Relaxed surfaces of Ag2HgGeTe2Se2 (C2)

Miller indices refer to the conventional cell with roughly a = 13.8 Å, b = 6.3 Å, c = 6.2 Å, beta = 115.9°. A slab's termination, or an adsorbate's site, needn't be the most stable one. Unless it was free, the lattice is the bulk crystal's, which may come from another functional.

A (100) slab with H added as an adsorbate (Ag4Ge2HHg2Se4Te4), relaxed in RPBE with the first 11 atoms held:
17
Lattice="6.3262 0 0 0 6.3326 0 0 0 27.0439" pbc="T T F"
Ag 0.114 6.219 7.143
Te 4.394 1.543 7.408
Se 2.009 4.664 7.651
Hg 0.015 3.041 8.996
Ge 3.175 6.199 9.152
Se 4.724 4.953 10.567
Te 1.682 1.403 10.766
Ag 3.307 3.286 12.085
Ag 6.07 0.12 12.459
Te 1.37 4.569 13.777
Se 4.653 1.787 13.976
Ge 6.232 2.988 15.413
Hg 2.982 6.286 15.484
H 5.352 4.21 16.58
Se 1.037 1.493 16.921
Ag 2.603 3.296 17.691
Te 4.384 5.253 17.76

A (100) slab with H added as an adsorbate (Ag4Ge2HHg2Se4Te4), relaxed in RPBE with the first 11 atoms held:
17
Lattice="6.3262 0 0 0 6.3326 0 0 0 27.0439" pbc="T T F"
Ag 0.114 6.219 7.143
Te 4.394 1.543 7.408
Se 2.009 4.664 7.651
Hg 0.015 3.041 8.996
Ge 3.175 6.199 9.152
Se 4.724 4.953 10.567
Te 1.682 1.403 10.766
Ag 3.307 3.286 12.085
Ag 6.07 0.12 12.459
Te 1.37 4.569 13.777
Se 4.653 1.787 13.976
H 0.175 5.798 14.188
Hg 3.145 0.023 15.59
Ge 6.151 3.011 15.564
Se 1.088 1.402 16.966
Te 4.883 4.779 17.284
Ag 2.894 3.057 17.464
